Relaxed structures: NaZnHBr2

Hydrostatic pressure was applied to NaZnHBr2. The atoms and the lattice relaxed at each pressure.

NaZnHBr2 (Pmmm), at 5 GPa, relaxed in PBEsol (VASP):
{"group": "Pmmm", "cell": {"a": 3.404, "b": 3.591, "c": 7.162}, "sites": [["Br", "2s", 0.5, 0, 0.2662], ["H", "1e", 0, 0.5, 0], ["Na", "1g", 0, 0.5, 0.5], ["Zn", "1f", 0.5, 0.5, 0]]}

NaZnHBr2 (Pmmm), at 10 GPa, relaxed in PBEsol (VASP):
{"group": "Pmmm", "cell": {"a": 3.33, "b": 3.49, "c": 7.011}, "sites": [["Br", "2s", 0.5, 0, 0.2685], ["H", "1e", 0, 0.5, 0], ["Na", "1g", 0, 0.5, 0.5], ["Zn", "1f", 0.5, 0.5, 0]]}

NaZnHBr2 (Pmmm), at 15 GPa, relaxed in PBEsol (VASP):
{"group": "Pmmm", "cell": {"a": 3.272, "b": 3.414, "c": 6.899}, "sites": [["Br", "2s", 0.5, 0, 0.2702], ["H", "1e", 0, 0.5, 0], ["Na", "1g", 0, 0.5, 0.5], ["Zn", "1f", 0.5, 0.5, 0]]}
